Relaxed structures from a DFT study of Al in place of Hf paired with a vacancy of O at the 180° domain wall on (010) in polar orthorhombic (Pca21) HfO2

They can include metastable forms and reference structures, such as a clean host or a free molecule. Learned potentials proposed many of the starting structures, and made any amorphous part.

The defect with the wall at one place (AlHf71O143, charge +1), relaxed in r2SCAN+rVV10:
215
Lattice="5.0433 5.2312 0 -5.0433 5.2312 0 -0.0006 0.0002 45.3435" pbc="T T T"
O -1.318 1.559 0.012
O 1.219 3.78 0.024
O -3.835 6.313 -0.001
O 1.208 6.313 -0.001
O -1.318 6.79 0.012
O 1.219 9.012 0.024
Hf 0.033 2.526 1.216
Hf -2.5 5.324 1.211
Hf 2.543 5.324 1.211
Hf 0.033 7.757 1.216
O 1.753 1.883 2.243
O -0.765 5.945 2.237
O 4.279 5.945 2.237
O 1.753 7.115 2.243
O -0.827 3.361 2.841
O -3.346 4.47 2.841
O 1.697 4.47 2.841
O -0.827 8.592 2.841
Hf -2.561 2.759 3.881
Hf 2.482 2.759 3.881
Hf -0.04 5.071 3.876
Hf -0.04 10.302 3.876
O -1.29 1.399 4.876
O -3.811 6.425 4.877
O 1.232 6.425 4.876
O -1.29 6.63 4.876
O 1.243 3.816 5.255
O -1.278 4.007 5.254
O 3.766 4.007 5.254
O 1.243 9.048 5.255
Hf -0.021 2.437 6.219
Hf -2.543 5.381 6.22
Hf 2.5 5.381 6.221
Hf -0.021 7.668 6.219
O 1.802 1.906 7.221
O -0.718 5.908 7.22
O 4.326 5.908 7.22
O 1.803 7.138 7.22
O -0.71 3.286 7.937
O -3.23 4.524 7.938
O 1.813 4.525 7.938
O -0.71 8.517 7.937
Hf -2.536 2.765 8.899
Hf 2.508 2.765 8.899
Hf -0.015 5.042 8.897
Hf -0.014 10.273 8.897
O -1.28 1.367 9.886
O -3.801 6.435 9.887
O 1.242 6.436 9.885
O -1.281 6.598 9.886
O 1.258 3.817 10.291
O -1.262 3.983 10.292
O 3.781 3.985 10.293
O 1.259 9.048 10.293
Hf -0.009 2.422 11.225
Hf -2.53 5.375 11.229
Hf 2.51 5.375 11.226
Hf -0.01 7.652 11.227
O 1.817 1.893 12.24
O -0.697 5.895 12.234
O 4.337 5.902 12.241
O 1.819 7.127 12.239
O -0.681 3.271 12.961
O -3.197 4.517 12.963
O 1.844 4.519 12.957
O -0.68 8.502 12.961
Hf -2.501 2.75 13.907
Hf 2.533 2.755 13.908
Hf 0.014 5.028 13.906
Hf 0.01 10.263 13.903
O -1.248 1.364 14.931
O -3.787 6.417 14.911
O 1.267 6.419 14.911
O -1.261 6.585 14.9
O 1.284 3.793 15.297
O -1.228 3.977 15.321
O 3.814 3.987 15.314
O 1.29 9.029 15.303
Hf -2.52 5.352 16.23
Hf 0.021 7.648 16.226
Hf 0.016 2.421 16.253
Hf 2.532 5.366 16.253
O -0.738 5.92 17.265
O -3.231 7.078 17.261
O 1.813 7.106 17.29
O 4.299 5.936 17.361
O 1.831 4.476 17.917
O -0.651 8.509 17.944
O -0.659 3.251 18.007
O -3.161 4.467 17.978
Hf 0.015 5.06 18.888
Hf -2.425 7.938 18.876
Hf 0.093 10.243 18.934
Hf -2.44 2.708 18.956
O -3.737 6.39 19.937
O 1.309 6.362 19.903
O -1.196 6.656 20.007
O 1.341 3.778 20.18
O -1.213 1.39 20.297
O 3.85 4.043 20.295
O -1.176 4.075 20.331
O 1.326 8.942 20.299
Hf 2.424 5.256 21.198
Hf 0.147 2.585 21.291
Hf -2.555 5.303 21.351
Hf 0.036 7.689 21.373
O -3.387 6.937 22.35
O 1.741 6.871 22.365
O -0.9 6.012 22.471
O 1.518 4.246 22.715
O -0.852 3.005 22.944
O -3.413 4.304 22.899
O -0.836 8.754 22.877
Hf 0.012 4.976 23.947
Hf 2.514 2.614 23.971
Hf 2.492 7.786 24.056
Al 0.263 9.845 24.136
O -3.942 6.076 24.923
O 1.209 6.192 24.965
O -1.424 4.175 25.126
O 3.751 4.235 25.121
O 1.179 3.538 25.168
O -1.417 6.754 25.274
O 1.136 8.718 25.262
O -1.484 1.577 25.467
Hf -2.75 5.192 26.388
Hf 2.423 5.208 26.379
Hf -0.243 2.806 26.509
Hf -0.324 7.979 26.556
O 0.614 4.608 27.361
O 0.59 9.79 27.426
O -1.887 3.525 27.505
O 3.098 3.506 27.47
O -1.742 6.172 27.915
O 0.769 1.876 27.96
O 3.244 6.101 28.033
O 0.763 7.142 28.002
Hf -0.104 0.211 29.093
Hf 2.424 2.518 29.118
Hf -0.09 5.441 29.053
Hf 2.435 7.758 29.115
O 1.135 3.876 30.034
O -1.373 4.111 30.071
O 3.666 4.091 30.062
O 1.141 9.106 30.063
O 1.165 1.276 30.414
O -1.353 1.469 30.45
O 1.158 6.496 30.422
O -1.357 6.691 30.412
Hf -0.106 2.851 31.445
Hf -2.629 5.125 31.442
Hf 2.414 5.13 31.439
Hf -0.107 8.065 31.441
O -1.926 3.364 32.405
O 3.11 3.356 32.394
O 0.602 4.599 32.402
O 0.593 9.827 32.401
O 0.618 1.971 33.109
O -1.898 5.985 33.109
O 3.136 5.979 33.115
O 0.619 7.204 33.112
Hf -0.082 0.22 34.119
Hf -0.08 5.452 34.121
Hf -2.603 7.731 34.117
Hf 2.441 7.73 34.12
O 1.173 3.888 35.065
O -1.347 4.058 35.066
O 3.696 4.056 35.064
O 1.173 9.12 35.066
O 1.185 1.274 35.467
O -1.337 1.44 35.47
O 1.185 6.505 35.47
O -1.337 6.671 35.468
Hf -0.077 2.831 36.45
Hf -2.6 5.109 36.447
Hf 2.444 5.108 36.447
Hf -0.078 8.062 36.45
O -1.903 3.351 37.419
O 3.14 3.351 37.419
O 0.62 4.585 37.42
O 0.619 9.816 37.42
O 0.622 1.966 38.135
O -1.898 5.966 38.135
O 3.144 5.966 38.135
O 0.621 7.197 38.136
Hf -0.075 0.205 39.127
Hf -0.075 5.436 39.127
Hf -2.596 7.722 39.126
Hf 2.447 7.723 39.125
O 1.185 3.866 40.103
O -1.335 4.056 40.102
O 3.708 4.056 40.102
O 1.185 9.098 40.103
O 1.19 1.241 40.48
O -1.332 1.449 40.479
O 1.19 6.473 40.48
O -1.332 6.68 40.48
Hf -0.056 2.802 41.47
Hf -2.579 5.114 41.465
Hf 2.465 5.114 41.465
Hf -0.056 8.033 41.47
O -1.787 3.409 42.519
O 3.256 3.409 42.519
O -4.306 4.506 42.518
O 0.738 4.506 42.519
O 0.662 1.926 43.117
O -1.855 5.99 43.111
O 3.188 5.99 43.111
O 0.662 7.157 43.117
Hf 2.396 2.548 44.134
Hf -0.137 5.346 44.128
Hf 4.906 5.346 44.128
Hf 2.396 7.779 44.134
O -1.307 4.091 45.339
O 3.736 4.091 45.339

The defect with the wall at one place (AlHf71O143, charge +1), relaxed in r2SCAN+rVV10:
215
Lattice="5.0433 5.2312 0 -5.0433 5.2312 0 -0.0006 0.0002 45.3435" pbc="T T T"
O -1.326 1.551 -0.002
O 1.212 3.771 -0.002
O -1.306 4.084 0.025
O 3.738 4.084 0.025
O -3.852 6.304 0.01
O 1.191 6.304 0.01
O -1.326 6.782 -0.002
O 1.212 9.002 -0.002
Hf 0.01 2.539 1.207
Hf -2.501 5.336 1.211
Hf 2.542 5.336 1.211
Hf 0.01 7.77 1.207
O 1.745 1.916 2.237
O -0.781 5.979 2.243
O 4.262 5.979 2.243
O 1.745 7.147 2.237
O -0.833 3.39 2.842
O -3.358 4.503 2.842
O 1.686 4.503 2.842
O -0.833 8.622 2.842
Hf -2.573 2.791 3.873
Hf 2.47 2.791 3.873
Hf -0.051 5.103 3.878
Hf -0.051 10.334 3.878
O -1.304 1.437 4.878
O -3.826 6.464 4.878
O 1.217 6.464 4.878
O -1.304 6.668 4.878
O 1.233 3.855 5.255
O -1.29 4.046 5.256
O 3.754 4.046 5.256
O 1.233 9.086 5.255
Hf -0.036 2.481 6.218
Hf -2.557 5.424 6.217
Hf 2.487 5.425 6.217
Hf -0.036 7.713 6.218
O 1.788 1.952 7.223
O -0.735 5.957 7.223
O 4.308 5.957 7.224
O 1.788 7.184 7.223
O -0.724 3.337 7.94
O -3.246 4.577 7.94
O 1.797 4.577 7.939
O -0.723 8.568 7.94
Hf -2.552 2.82 8.896
Hf 2.492 2.82 8.895
Hf -0.03 5.097 8.897
Hf -0.029 10.328 8.898
O -1.297 1.427 9.89
O -3.82 6.495 9.892
O 1.223 6.496 9.889
O -1.298 6.658 9.889
O 1.244 3.877 10.295
O -1.278 4.045 10.295
O 3.765 4.046 10.296
O 1.244 9.108 10.296
Hf -0.027 2.487 11.227
Hf -2.547 5.439 11.228
Hf 2.493 5.44 11.225
Hf -0.028 7.718 11.229
O 1.8 1.961 12.245
O -0.717 5.965 12.239
O 4.316 5.972 12.246
O 1.802 7.195 12.243
O -0.697 3.342 12.967
O -3.218 4.59 12.967
O 1.824 4.593 12.963
O -0.698 8.574 12.966
Hf -2.523 2.827 13.906
Hf 2.511 2.833 13.909
Hf -0.006 5.105 13.91
Hf -0.01 10.338 13.906
O -1.271 1.441 14.935
O -3.81 6.5 14.916
O 1.243 6.503 14.916
O -1.283 6.666 14.903
O 1.266 3.878 15.309
O -1.25 4.057 15.324
O 3.793 4.068 15.323
O 1.271 9.114 15.309
Hf -2.54 5.439 16.229
Hf -0.002 7.736 16.231
Hf -0.007 2.502 16.253
Hf 2.512 5.455 16.256
O 1.804 1.944 17.262
O -0.746 6.001 17.253
O 1.804 7.205 17.285
O -0.753 0.787 17.362
O 1.816 4.581 17.941
O -0.675 3.34 18.008
O -3.188 4.569 17.99
O -0.669 8.598 17.965
Hf 2.582 2.816 18.88
Hf -0.017 5.157 18.888
Hf -2.474 2.827 18.955
Hf 0.059 10.339 18.956
O -3.762 6.501 19.945
O 1.27 6.492 19.893
O -1.231 6.737 19.966
O 1.304 3.905 20.219
O -1.224 1.464 20.274
O -1.212 4.143 20.314
O 3.812 4.124 20.33
O 1.302 9.075 20.329
Hf 2.397 5.393 21.206
Hf 0.131 2.663 21.258
Hf 0.013 7.764 21.334
Hf -2.534 5.423 21.363
O 1.74 1.9 22.326
O 1.788 7.078 22.3
O -0.765 6.039 22.352
O 1.662 4.47 22.833
O -0.783 3.199 22.927
O -0.716 8.872 22.93
O -3.305 4.51 22.989
Hf -2.521 2.688 24.005
Hf 2.591 2.835 23.957
Hf -0.049 5.032 23.993
Al 0.278 9.91 24.218
O -3.992 6.157 24.994
O 1.185 6.303 24.964
O -1.355 6.649 24.953
O -1.395 1.447 25.054
O 1.273 3.689 25.247
O -1.274 4.029 25.292
O 3.856 4.053 25.293
O 1.267 8.86 25.335
Hf -0.047 2.373 26.317
Hf -2.61 5.301 26.346
Hf 2.509 5.313 26.333
Hf -0.077 7.606 26.393
O 1.68 1.782 27.343
O -0.884 5.924 27.373
O 4.164 5.948 27.424
O 1.629 6.982 27.399
O -0.832 3.285 27.925
O -3.375 4.404 27.935
O 1.688 4.399 27.918
O -0.843 8.523 27.957
Hf -2.52 2.629 28.999
Hf 2.496 2.632 29.008
Hf 0.009 5.072 28.985
Hf -0.012 10.307 29.021
O -1.312 1.413 30.215
O 1.16 3.624 30.199
O -1.357 4.11 30.181
O 3.673 4.104 30.196
O -3.824 6.319 30.158
O 1.213 6.309 30.173
O -1.313 6.648 30.196
O 1.171 8.847 30.201
Hf -0.17 2.669 31.446
Hf -2.67 5.094 31.427
Hf 2.364 5.096 31.438
Hf -0.165 7.889 31.437
O -1.877 3.318 32.442
O 3.17 3.314 32.447
O 0.641 4.465 32.438
O 0.642 9.702 32.428
O 0.744 1.81 33.017
O -1.779 5.969 33.014
O 3.262 5.97 33.02
O 0.746 7.04 33.018
Hf -0.064 0.116 34.091
Hf -0.065 5.35 34.096
Hf -2.587 7.661 34.1
Hf 2.456 7.661 34.101
O 1.177 3.784 35.071
O -1.346 4.001 35.071
O 3.698 4.001 35.072
O 1.176 9.015 35.069
O -3.858 6.409 35.441
O 1.186 6.412 35.443
O -1.335 6.606 35.442
O 3.708 6.606 35.443
Hf -0.078 2.75 36.44
Hf -2.6 5.04 36.442
Hf 2.444 5.04 36.442
Hf -0.079 7.982 36.441
O -1.891 3.285 37.421
O 3.152 3.285 37.422
O 0.629 4.509 37.421
O 0.629 9.739 37.421
O 0.636 1.892 38.123
O -1.887 5.905 38.123
O 3.156 5.905 38.124
O 0.636 7.124 38.123
Hf -0.073 0.14 39.117
Hf -0.073 5.371 39.116
Hf -2.595 7.661 39.119
Hf 2.448 7.662 39.118
O 1.187 3.805 40.101
O -1.336 4.001 40.102
O 3.708 4.001 40.102
O 1.187 9.037 40.102
O -1.334 1.394 40.475
O -3.856 6.413 40.474
O 1.187 6.413 40.474
O -1.334 6.625 40.474
Hf -0.059 2.75 41.459
Hf -2.58 5.063 41.464
Hf 2.464 5.063 41.464
Hf -0.059 7.981 41.459
O -1.781 3.362 42.521
O 0.738 4.452 42.522
O -1.781 8.593 42.521
O 0.738 9.683 42.522
O 0.662 1.871 43.106
O -1.863 5.941 43.113
O 3.18 5.941 43.113
O 0.662 7.102 43.106
Hf 2.376 2.518 44.122
Hf -0.134 5.315 44.128
Hf 4.909 5.315 44.128
Hf 2.376 7.75 44.122
